Relaxed structures from a DFT study of the reaction SiMe3(NMe2) → SiMe3* + NMe2* (dissociative adsorption) on bare RuO2(110)

They can include metastable forms and reference structures, such as a clean host or a free molecule. Learned potentials proposed many of the starting structures, and made any amorphous part.

A slab (C5H15NO72Ru36Si, net moment 10.6 μB), relaxed in r2SCAN+rVV10 with the first 36 atoms held:
130
Lattice="11.253 0 0 -4.1649 10.4539 0 0 0 27.5" pbc="T T F"
O 0 0 6
O 8.683 1.742 6
O 6.114 3.484 6
O 3.544 5.227 6
O 0.975 6.969 6
O -1.594 8.711 6
O 2.367 0.725 7.229
Ru 4.341 0.871 7.229
Ru 9.968 0.871 7.229
O 6.316 1.017 7.229
O -0.202 2.468 7.229
Ru 1.772 2.613 7.229
Ru 7.398 2.613 7.229
O 3.746 2.759 7.229
O 8.481 4.21 7.229
Ru -0.797 4.356 7.229
Ru 4.829 4.356 7.229
O 1.177 4.501 7.229
O 5.911 5.952 7.229
Ru 2.26 6.098 7.229
Ru 7.886 6.098 7.229
O -1.392 6.244 7.229
O 3.342 7.694 7.229
Ru -0.31 7.84 7.229
Ru 5.316 7.84 7.229
O 7.29 7.986 7.229
O 0.773 9.436 7.229
Ru -2.879 9.582 7.229
Ru 2.747 9.582 7.229
O 4.721 9.728 7.229
O 0 0 8.457
O 8.683 1.742 8.457
O 6.114 3.484 8.457
O 3.544 5.227 8.457
O 0.975 6.969 8.457
O -1.594 8.711 8.457
O 4.344 0.876 9.104
O 1.779 2.616 9.102
O -0.796 4.36 9.105
O 7.884 6.099 9.106
O 5.317 7.836 9.104
O 2.745 9.582 9.098
Ru 5.629 0 10.324
Ru 3.055 1.748 10.336
Ru 0.496 3.485 10.322
Ru 9.152 5.241 10.341
Ru 6.617 6.957 10.346
Ru 4.03 8.71 10.316
Ru 0.001 0 10.409
O 1.973 0.151 10.371
O 6.715 1.594 10.384
Ru 8.69 1.742 10.41
O -0.589 1.888 10.367
O 4.14 3.34 10.392
Ru 6.116 3.483 10.414
O 8.088 3.632 10.382
O 1.572 5.084 10.388
Ru 3.547 5.229 10.431
O 5.525 5.37 10.391
O -1.006 6.829 10.387
Ru 0.973 6.972 10.414
O 2.947 7.116 10.384
O 7.683 8.564 10.379
Ru -1.598 8.717 10.409
O 0.378 8.86 10.378
O 5.115 10.306 10.37
O -0.803 4.358 11.529
O 5.318 7.837 11.544
O 4.343 0.871 11.56
O 1.773 2.608 11.587
O 7.881 6.096 11.623
O 2.747 9.579 11.571
O 0.001 0.012 12.34
O 8.709 1.727 12.335
O 6.137 3.473 12.349
O -1.608 8.738 12.332
O 3.547 5.233 12.357
O 0.965 6.998 12.352
Ru 4.353 0.871 13.41
Ru -0.801 4.369 13.369
Ru 5.309 7.846 13.389
Ru 2.747 9.58 13.424
Ru 1.779 2.627 13.459
O 1.159 4.518 13.53
O 2.4 0.748 13.619
O 6.314 0.993 13.629
O -0.192 2.508 13.602
O 3.765 2.747 13.579
O 8.519 4.213 13.589
Ru 4.865 4.335 13.593
O 5.885 5.974 13.582
Ru 2.221 6.119 13.601
Ru 7.876 6.099 13.617
O -1.398 6.225 13.566
O 3.347 7.696 13.629
O 7.247 7.99 13.581
O 0.778 9.465 13.64
O 4.713 9.707 13.63
Ru 9.983 0.878 13.674
Ru 7.44 2.596 13.661
Ru -0.343 7.858 13.661
Ru -2.887 9.593 13.653
O 6.187 3.468 14.745
O 0.014 0.021 14.804
O 8.715 1.732 14.813
O 0.908 6.993 14.761
O -1.635 8.707 14.8
O 3.506 5.165 14.935
N 7.899 6.133 15.508
H 2.094 2.344 15.562
H 0.791 3.557 15.882
H 5.921 6.649 15.915
H 8.973 4.409 15.979
H -1.344 5.922 16.027
H 7.095 7.97 16.091
C 1.764 3.187 16.207
C 8.934 5.47 16.261
C 6.935 6.897 16.258
Si 3.06 4.542 16.414
H 4.919 2.921 16.743
H 1.497 6.392 16.912
H 1.599 2.673 17.16
C 4.535 3.797 17.266
H 5.36 4.508 17.339
H 8.759 5.544 17.334
H 7.005 6.69 17.327
C 2.33 5.915 17.432
H 3.08 6.684 17.635
H 4.251 3.503 18.281
H 1.975 5.535 18.394
